Relaxed structures: Fd-3m Si(110) on Pbcn CaNb2O6(100)

3 cells of Si(110) on 2 of CaNb2O6(100), with [001] along [001]; the film is strained by −0.4% and −4.1% in the plane and +1.8% along its normal. The learned potential PET-MAD placed the film on the substrate, for up to three pairs of terminations. DFT then relaxed up to 6 Å on each side of the interface, with the rest of the substrate held and the rest of the film rigid, and the same atoms of each slab alone.

The interface (Ca12H6Nb24O72Si72), relaxed in r2SCAN+rVV10:
186
Lattice="5.2063 0 0 0 11.4731 0 0 0 60.48" pbc="T T F"
Ca 3.979 4.185 6.926
Ca 3.979 9.922 6.926
O 3.167 2.338 7.711
O 3.167 8.075 7.711
O 0.584 3.453 7.848
O 0.584 9.189 7.848
O 5.064 0.3 7.916
O 5.064 6.037 7.916
O 2.55 5.35 8.014
O 2.55 11.087 8.014
Nb 3.648 1.117 8.904
Nb 3.648 6.853 8.904
Nb 1.05 4.713 9.015
Nb 1.05 10.45 9.015
O 1.937 0.835 10.098
O 4.553 4.96 10.148
O 1.937 6.572 10.098
O 4.553 10.697 10.148
O 4.552 2.091 10.324
O 4.552 7.827 10.324
O 1.954 3.67 10.371
O 1.954 9.406 10.371
Nb 1.037 1.801 11.514
Nb 3.646 3.944 11.518
Nb 1.037 7.537 11.514
Nb 3.646 9.68 11.518
O 2.544 2.479 12.506
O 5.147 3.258 12.506
O 2.544 8.215 12.506
O 5.147 8.994 12.506
O 0.49 0.541 12.658
O 3.093 5.195 12.658
O 0.49 6.278 12.658
O 3.093 10.932 12.658
Ca 3.905 1.287 13.987
Ca 1.302 4.449 13.987
Ca 3.905 7.024 13.987
Ca 1.302 10.186 13.987
O 2.113 0.541 15.315
O 4.716 5.195 15.315
O 2.113 6.278 15.315
O 4.716 10.932 15.315
O 0.059 2.479 15.468
O 2.663 3.258 15.468
O 0.059 8.215 15.468
O 2.663 8.994 15.468
Nb 1.562 1.794 16.459
Nb 4.165 3.942 16.459
Nb 1.562 7.531 16.459
Nb 4.165 9.679 16.459
O 3.25 2.077 17.623
O 0.647 3.659 17.623
O 3.25 7.814 17.623
O 0.647 9.396 17.623
O 0.647 0.791 17.841
O 3.25 4.945 17.841
O 0.647 6.528 17.841
O 3.25 10.682 17.841
Nb 4.165 1.074 19.005
Nb 1.562 4.662 19.005
Nb 4.165 6.811 19.005
Nb 1.562 10.399 19.005
O 2.663 0.39 19.996
O 0.059 5.347 19.996
O 2.663 6.126 19.996
O 0.059 11.084 19.996
O 4.716 2.327 20.149
O 2.113 3.41 20.149
O 4.716 8.063 20.149
O 2.113 9.146 20.149
Ca 1.302 1.581 21.477
Ca 3.905 4.156 21.477
Ca 1.302 7.317 21.477
Ca 3.905 9.892 21.477
O 3.093 2.327 22.806
O 0.49 3.41 22.806
O 3.093 8.063 22.806
O 0.49 9.146 22.806
O 5.147 0.39 22.958
O 2.544 5.347 22.958
O 5.147 6.126 22.958
O 2.544 11.084 22.958
Nb 3.646 6.805 23.934
Nb 1.049 10.407 23.941
Nb 3.648 1.076 23.959
Nb 1.044 4.642 23.957
O 4.569 4.948 25.081
O 1.957 6.536 25.088
O 4.553 10.709 25.126
O 1.954 0.784 25.183
O 4.594 2.024 25.342
O 1.938 3.578 25.305
O 2.024 9.464 25.293
O 4.532 7.899 25.352
Nb 3.655 3.889 26.445
Nb 1.068 7.572 26.457
Nb 3.761 9.607 26.486
Nb 1.092 1.798 26.588
O 2.603 2.398 27.445
O 0.045 3.318 27.402
O 2.613 8.292 27.405
O 0.134 9.176 27.395
O 3.021 5.155 27.468
O 0.476 6.412 27.623
O 0.499 0.559 27.943
O 3.372 10.939 27.931
Ca 1.213 4.664 28.76
Si 4.482 0.17 29.034
Ca 1.7 9.687 29.025
Si 3.513 4.03 30.405
Si 3.591 7.938 30.356
Si 4.272 1.838 30.83
Si 4.524 10.059 30.798
Si 4.571 5.991 31.018
Si 2.63 0.579 32.205
Si 0.959 2.239 32.312
Si 1.118 10.178 32.317
Si 2.295 4.231 32.407
Si 2.366 8.161 32.36
Si 1.101 6.213 32.495
Si 3.66 0.475 34.332
Si 3.632 4.246 34.343
Si 3.666 8.173 34.326
Si 5.046 10.075 34.32
Si 5 2.363 34.351
Si 4.921 6.202 34.386
Si 2.387 0.473 36.307
Si 1.069 2.384 36.307
Si 2.387 4.297 36.307
Si 1.069 6.208 36.307
Si 2.387 8.121 36.307
Si 1.069 10.033 36.307
Si 3.672 0.472 38.262
Si 4.99 2.385 38.262
Si 3.672 4.296 38.262
Si 4.99 6.209 38.262
Si 3.672 8.12 38.262
Si 4.99 10.034 38.262
Si 2.387 0.473 40.217
Si 1.069 2.384 40.217
Si 2.387 4.297 40.217
Si 1.069 6.208 40.217
Si 2.387 8.121 40.217
Si 1.069 10.033 40.217
Si 3.672 0.472 42.173
Si 4.99 2.385 42.173
Si 3.672 4.296 42.173
Si 4.99 6.209 42.173
Si 3.672 8.12 42.173
Si 4.99 10.034 42.173
Si 2.387 0.473 44.128
Si 1.069 2.384 44.128
Si 2.387 4.297 44.128
Si 1.069 6.208 44.128
Si 2.387 8.121 44.128
Si 1.069 10.033 44.128
Si 3.672 0.472 46.083
Si 4.99 2.385 46.083
Si 3.672 4.296 46.083
Si 4.99 6.209 46.083
Si 3.672 8.12 46.083
Si 4.99 10.034 46.083
Si 2.385 0.477 48.032
Si 1.071 2.389 48.032
Si 2.385 4.301 48.032
Si 1.071 6.213 48.032
Si 2.385 8.126 48.032
Si 1.071 10.037 48.032
Si 3.667 0.48 49.983
Si 4.993 2.392 49.981
Si 3.667 4.304 49.983
Si 4.993 6.216 49.981
Si 3.667 8.129 49.983
Si 4.993 10.041 49.981
Si 2.384 0.485 51.936
Si 1.068 2.397 51.936
Si 2.384 4.31 51.936
Si 1.068 6.221 51.936
Si 2.384 8.134 51.936
Si 1.068 10.045 51.936
H 3.314 0.487 53.105
H 0.137 2.397 53.104
H 3.314 4.311 53.105
H 0.137 6.221 53.104
H 3.314 8.136 53.105
H 0.137 10.046 53.104

The strained slab of Fd-3m Si(110) alone (H6Si72), relaxed in r2SCAN+rVV10:
78
Lattice="5.2063 0 0 0 11.4731 0 0 0 36" pbc="T T F"
Si 3.46 0.784 6.511
Si 3.46 4.608 6.51
Si 3.46 8.432 6.51
Si 4.582 2.696 7.251
Si 4.582 6.52 7.251
Si 4.582 10.345 7.251
Si 2.449 0.779 8.68
Si 2.449 4.603 8.68
Si 2.449 8.428 8.68
Si 1.108 2.691 8.782
Si 1.108 6.516 8.782
Si 1.108 10.34 8.782
Si 3.684 0.779 10.693
Si 5.016 2.691 10.738
Si 3.684 4.603 10.693
Si 5.016 6.515 10.738
Si 3.684 8.427 10.693
Si 5.016 10.34 10.738
Si 2.425 0.777 12.678
Si 1.107 2.688 12.678
Si 2.425 4.601 12.678
Si 1.107 6.513 12.678
Si 2.425 8.425 12.678
Si 1.107 10.337 12.678
Si 3.71 0.776 14.633
Si 5.029 2.689 14.633
Si 3.71 4.6 14.633
Si 5.029 6.513 14.633
Si 3.71 8.425 14.633
Si 5.029 10.338 14.633
Si 2.425 0.777 16.588
Si 1.107 2.688 16.588
Si 2.425 4.601 16.588
Si 1.107 6.513 16.588
Si 2.425 8.425 16.588
Si 1.107 10.337 16.588
Si 3.71 0.776 18.544
Si 5.029 2.689 18.544
Si 3.71 4.6 18.544
Si 5.029 6.513 18.544
Si 3.71 8.425 18.544
Si 5.029 10.338 18.544
Si 2.425 0.777 20.499
Si 1.107 2.688 20.499
Si 2.425 4.601 20.499
Si 1.107 6.513 20.499
Si 2.425 8.425 20.499
Si 1.107 10.337 20.499
Si 3.71 0.776 22.454
Si 5.029 2.689 22.454
Si 3.71 4.6 22.454
Si 5.029 6.513 22.454
Si 3.71 8.425 22.454
Si 5.029 10.338 22.454
Si 2.424 0.781 24.403
Si 1.109 2.693 24.403
Si 2.424 4.606 24.403
Si 1.109 6.517 24.403
Si 2.424 8.43 24.403
Si 1.109 10.342 24.403
Si 3.705 0.784 26.354
Si 5.031 2.696 26.352
Si 3.705 4.608 26.354
Si 5.031 6.521 26.352
Si 3.705 8.433 26.354
Si 5.031 10.345 26.352
Si 2.422 0.789 28.307
Si 1.106 2.701 28.307
Si 2.422 4.614 28.307
Si 1.106 6.525 28.307
Si 2.422 8.438 28.307
Si 1.106 10.35 28.307
H 3.352 0.791 29.476
H 0.175 2.701 29.475
H 3.352 4.616 29.476
H 0.175 6.525 29.475
H 3.352 8.44 29.476
H 0.175 10.35 29.475
